Relaxed structures: Fm-3m Cu(110) on R-3m TlBiS2(0001)

10 cells of Cu(110) on 6 of TlBiS2(0001), with [3-32] along [1-210]; the film is strained by −0.5% and −2.5% in the plane and +1.6% along its normal. The learned potential PET-MAD placed the film on the substrate, for up to three pairs of terminations. DFT then relaxed up to 6 Å on each side of the interface, with the rest of the substrate held and the rest of the film rigid, and the same atoms of each slab alone.

The interface (Bi18Cu100S36Tl18), relaxed in r2SCAN+rVV10:
172
Lattice="-8.201 0 0 -2.0503 -10.6534 0 0 0 48" pbc="T T F"
Tl -8.255 -7.135 6.623
Tl -2.105 -3.583 6.623
Tl -4.155 -0.032 6.623
S -6.221 -8.324 8.464
S -1.997 -8.249 8.518
S -8.271 -4.773 8.464
S -4.048 -4.698 8.518
S -2.12 -1.221 8.464
S -6.098 -1.146 8.518
Bi -8.22 -9.475 10.051
Bi -4.114 -9.471 10.06
Bi -6.164 -5.92 10.06
Bi -2.069 -5.924 10.051
Bi -8.215 -2.369 10.06
Bi -4.119 -2.373 10.051
S -6.086 -10.61 11.643
S -8.136 -7.059 11.643
S -4.167 -7.137 11.606
S -6.217 -3.586 11.606
S -1.985 -3.508 11.643
S -0.066 -0.035 11.606
Tl -6.151 -8.286 13.74
Tl -2.05 -8.286 13.74
Tl -8.201 -4.735 13.74
Tl -4.101 -4.735 13.74
Tl -6.151 -1.184 13.74
Tl -2.05 -1.184 13.74
S -8.201 -9.47 15.846
S -4.101 -9.47 15.846
S -6.151 -5.919 15.846
S -2.05 -5.919 15.846
S -8.201 -2.367 15.846
S -4.101 -2.367 15.846
Bi -8.201 -7.102 17.415
Bi -4.101 -7.102 17.415
Bi -6.151 -3.551 17.415
Bi -2.05 -3.551 17.415
Bi -4.101 0 17.415
Bi 0 0 17.415
S -6.151 -8.286 18.985
S -2.05 -8.286 18.985
S -8.201 -4.735 18.985
S -4.101 -4.735 18.985
S -6.151 -1.184 18.985
S -2.05 -1.184 18.985
Tl -8.201 -9.47 21.091
Tl -4.101 -9.47 21.091
Tl -6.151 -5.919 21.091
Tl -2.05 -5.919 21.091
Tl -8.201 -2.367 21.091
Tl -4.101 -2.367 21.091
S -10.219 -10.602 23.209
S -6.192 -10.639 23.177
S -8.242 -7.148 23.239
S -4.071 -7.118 23.244
S -6.12 -3.555 23.183
S -2.094 -3.606 23.169
Bi -4.096 -4.753 24.697
Bi -8.17 -4.74 24.734
Bi -6.141 -1.11 24.72
Bi -2.065 -8.295 24.83
Bi -2.026 -1.121 24.771
Bi -6.151 -8.29 24.878
S -4.071 -2.356 26.305
S -8.212 -2.344 26.264
S -4.14 -9.55 26.377
S -8.186 -9.493 26.378
S -6.187 -5.92 26.354
S -2.027 -5.88 26.353
Tl -1.942 -3.445 27.849
Tl -4.269 -0.226 28.13
Tl -8.144 -6.681 28.205
Cu -3.586 -10.469 30.067
Cu -5.806 -9.348 30.149
Cu -8.105 -8.454 30.122
Cu -2.144 -7.342 30.07
Cu -4.411 -6.25 30.087
Cu -6.65 -5.128 30.075
Cu -8.911 -4.114 30.11
Cu -5.245 -2.03 30.091
Cu -7.476 -0.911 30.075
Cu -2.995 -3.064 30.171
Cu -7.687 -10.528 31.311
Cu -9.951 -9.459 31.291
Cu -3.973 -8.349 31.305
Cu -6.25 -7.277 31.31
Cu -8.508 -6.236 31.299
Cu -2.57 -5.218 31.306
Cu -4.825 -4.135 31.311
Cu -7.082 -3.034 31.29
Cu -1.122 -1.945 31.289
Cu -3.375 -0.911 31.297
Cu -3.596 -10.492 32.602
Cu -5.845 -9.435 32.617
Cu -8.093 -8.372 32.603
Cu -2.137 -7.318 32.607
Cu -4.41 -6.242 32.625
Cu -6.671 -5.171 32.612
Cu -8.933 -4.099 32.597
Cu -2.965 -3.053 32.617
Cu -5.22 -1.988 32.605
Cu -7.482 -0.919 32.611
Cu -7.689 -10.507 33.882
Cu -9.944 -9.444 33.87
Cu -3.995 -8.368 33.872
Cu -6.255 -7.304 33.887
Cu -8.51 -6.238 33.878
Cu -2.562 -5.181 33.885
Cu -4.82 -4.114 33.878
Cu -7.073 -3.045 33.866
Cu -1.127 -1.972 33.878
Cu -3.382 -0.915 33.882
Cu -5.841 -9.435 35.147
Cu -8.101 -8.375 35.141
Cu -2.152 -7.31 35.15
Cu -8.917 -4.107 35.14
Cu -2.974 -3.046 35.145
Cu -5.228 -1.982 35.149
Cu -3.59 -10.5 35.15
Cu -4.409 -6.241 35.158
Cu -6.666 -5.174 35.153
Cu -7.482 -0.917 35.154
Cu -7.689 -10.503 36.426
Cu -9.944 -9.438 36.426
Cu -3.999 -8.372 36.426
Cu -6.254 -7.307 36.426
Cu -8.509 -6.242 36.426
Cu -2.563 -5.176 36.426
Cu -4.819 -4.111 36.426
Cu -7.074 -3.046 36.426
Cu -1.128 -1.98 36.426
Cu -3.383 -0.915 36.426
Cu -3.588 -10.503 37.682
Cu -5.844 -9.438 37.682
Cu -8.099 -8.373 37.682
Cu -2.153 -7.307 37.682
Cu -4.409 -6.242 37.682
Cu -6.664 -5.177 37.682
Cu -8.919 -4.111 37.682
Cu -2.973 -3.046 37.682
Cu -5.229 -1.981 37.682
Cu -7.484 -0.915 37.682
Cu -7.688 -10.504 38.94
Cu -9.943 -9.439 38.94
Cu -3.997 -8.374 38.94
Cu -6.253 -7.308 38.94
Cu -8.508 -6.243 38.94
Cu -2.562 -5.178 38.94
Cu -4.817 -4.112 38.94
Cu -7.073 -3.047 38.94
Cu -1.127 -1.982 38.94
Cu -3.382 -0.916 38.94
Cu -3.588 -10.507 40.241
Cu -5.843 -9.441 40.241
Cu -8.098 -8.376 40.241
Cu -2.153 -7.311 40.241
Cu -4.408 -6.245 40.241
Cu -6.663 -5.18 40.241
Cu -8.918 -4.114 40.241
Cu -2.973 -3.049 40.241
Cu -5.228 -1.984 40.241
Cu -7.483 -0.918 40.241
Cu -7.689 -10.508 41.412
Cu -9.944 -9.442 41.412
Cu -3.999 -8.377 41.412
Cu -6.254 -7.311 41.412
Cu -8.509 -6.246 41.412
Cu -2.563 -5.181 41.412
Cu -4.819 -4.115 41.412
Cu -7.074 -3.05 41.412
Cu -1.128 -1.985 41.412
Cu -3.384 -0.919 41.412

The strained slab of Fm-3m Cu(110) alone (Cu100), relaxed in r2SCAN+rVV10:
100
Lattice="-8.201 0 0 -2.0503 -10.6534 0 0 0 25.6" pbc="T T F"
Cu -3.588 -10.499 7.14
Cu -5.843 -9.434 7.14
Cu -8.099 -8.371 7.14
Cu -2.154 -7.307 7.14
Cu -4.409 -6.241 7.14
Cu -6.664 -5.174 7.14
Cu -8.92 -4.109 7.14
Cu -2.974 -3.046 7.14
Cu -5.229 -1.98 7.14
Cu -7.484 -0.912 7.14
Cu -7.688 -10.502 8.307
Cu -9.944 -9.436 8.309
Cu -3.999 -8.37 8.309
Cu -6.255 -7.305 8.308
Cu -8.51 -6.24 8.306
Cu -2.564 -5.176 8.307
Cu -4.819 -4.11 8.308
Cu -7.075 -3.044 8.308
Cu -1.129 -1.978 8.306
Cu -3.383 -0.913 8.305
Cu -3.589 -10.502 9.632
Cu -5.844 -9.436 9.632
Cu -8.099 -8.37 9.633
Cu -2.153 -7.305 9.633
Cu -4.409 -6.24 9.633
Cu -6.665 -5.174 9.633
Cu -8.92 -4.109 9.632
Cu -2.974 -3.043 9.632
Cu -5.229 -1.978 9.632
Cu -7.484 -0.913 9.633
Cu -7.689 -10.501 10.892
Cu -9.945 -9.435 10.893
Cu -3.999 -8.37 10.893
Cu -6.254 -7.305 10.892
Cu -8.509 -6.239 10.892
Cu -2.564 -5.174 10.892
Cu -4.819 -4.108 10.892
Cu -7.074 -3.043 10.892
Cu -1.128 -1.978 10.892
Cu -3.384 -0.913 10.892
Cu -3.589 -10.501 12.166
Cu -5.844 -9.435 12.166
Cu -8.099 -8.37 12.167
Cu -2.154 -7.304 12.167
Cu -4.409 -6.239 12.167
Cu -6.664 -5.174 12.167
Cu -8.919 -4.108 12.166
Cu -2.974 -3.043 12.166
Cu -5.229 -1.978 12.166
Cu -7.484 -0.912 12.167
Cu -7.689 -10.5 13.433
Cu -9.945 -9.435 13.433
Cu -3.999 -8.37 13.433
Cu -6.254 -7.304 13.433
Cu -8.509 -6.239 13.433
Cu -2.564 -5.174 13.433
Cu -4.819 -4.108 13.433
Cu -7.074 -3.043 13.433
Cu -1.129 -1.977 13.433
Cu -3.384 -0.912 13.433
Cu -3.589 -10.5 14.69
Cu -5.844 -9.435 14.69
Cu -8.1 -8.37 14.69
Cu -2.154 -7.304 14.69
Cu -4.409 -6.239 14.69
Cu -6.664 -5.174 14.69
Cu -8.92 -4.108 14.69
Cu -2.974 -3.043 14.69
Cu -5.229 -1.978 14.69
Cu -7.484 -0.912 14.69
Cu -7.688 -10.501 15.947
Cu -9.943 -9.436 15.947
Cu -3.998 -8.371 15.947
Cu -6.253 -7.305 15.947
Cu -8.508 -6.24 15.947
Cu -2.562 -5.175 15.947
Cu -4.818 -4.109 15.947
Cu -7.073 -3.044 15.947
Cu -1.127 -1.979 15.947
Cu -3.383 -0.913 15.947
Cu -3.588 -10.504 17.248
Cu -5.844 -9.438 17.248
Cu -8.099 -8.373 17.248
Cu -2.153 -7.308 17.248
Cu -4.408 -6.242 17.248
Cu -6.664 -5.177 17.248
Cu -8.919 -4.112 17.248
Cu -2.973 -3.046 17.248
Cu -5.229 -1.981 17.248
Cu -7.484 -0.916 17.248
Cu -7.69 -10.505 18.419
Cu -9.945 -9.439 18.419
Cu -3.999 -8.374 18.419
Cu -6.254 -7.309 18.419
Cu -8.51 -6.243 18.419
Cu -2.564 -5.178 18.419
Cu -4.819 -4.112 18.419
Cu -7.075 -3.047 18.419
Cu -1.129 -1.982 18.419
Cu -3.384 -0.916 18.419
